Relaxed structures: Ba2CuTe3

In Ba2CuTe3, every Te atom was replaced by S or Se. Each began in the structure of Ba2CuTe3, and the atoms and the lattice relaxed within its symmetry.

Ba2CuTe3 (P-6), unstable to distortion according to a learned potential, relaxed in r2SCAN (our DFT code):
{"group": "P-6", "cell": {"a": 8.06, "c": 5.183}, "sites": [["Ba", "1d", "1/3", "2/3", 0.5], ["Ba", "1e", "2/3", "1/3", 0], ["Cu", "1b", 0, 0, 0.5], ["Te", "3k", 0.3431, 0.2575, 0.5]]}

Ba2CuS3 (P-6), unstable to distortion according to a learned potential, relaxed in r2SCAN (our DFT code):
{"group": "P-6", "cell": {"a": 7.197, "c": 4.643}, "sites": [["Ba", "1d", "1/3", "2/3", 0.5], ["Ba", "1e", "2/3", "1/3", 0], ["Cu", "1b", 0, 0, 0.5], ["S", "3k", 0.3369, 0.2555, 0.5]]}

Ba2CuS3 (P-6), unstable to distortion according to a learned potential, relaxed in PBEsol (VASP):
{"group": "P-6", "cell": {"a": 7.062, "c": 4.637}, "sites": [["Ba", "1d", "1/3", "2/3", 0.5], ["Ba", "1e", "2/3", "1/3", 0], ["Cu", "1b", 0, 0, 0.5], ["S", "3k", 0.3425, 0.255, 0.5]]}

Ba2CuSe3 (P-6), unstable to distortion according to a learned potential, relaxed in r2SCAN (our DFT code):
{"group": "P-6", "cell": {"a": 7.51, "c": 4.845}, "sites": [["Ba", "1d", "1/3", "2/3", 0.5], ["Ba", "1e", "2/3", "1/3", 0], ["Cu", "1b", 0, 0, 0.5], ["Se", "3k", 0.3411, 0.2575, 0.5]]}

Ba2CuSe3 (P-6), unstable to distortion according to a learned potential, relaxed in PBEsol (VASP):
{"group": "P-6", "cell": {"a": 7.363, "c": 4.858}, "sites": [["Ba", "1d", "1/3", "2/3", 0.5], ["Ba", "1e", "2/3", "1/3", 0], ["Cu", "1b", 0, 0, 0.5], ["Se", "3k", 0.3476, 0.2564, 0.5]]}
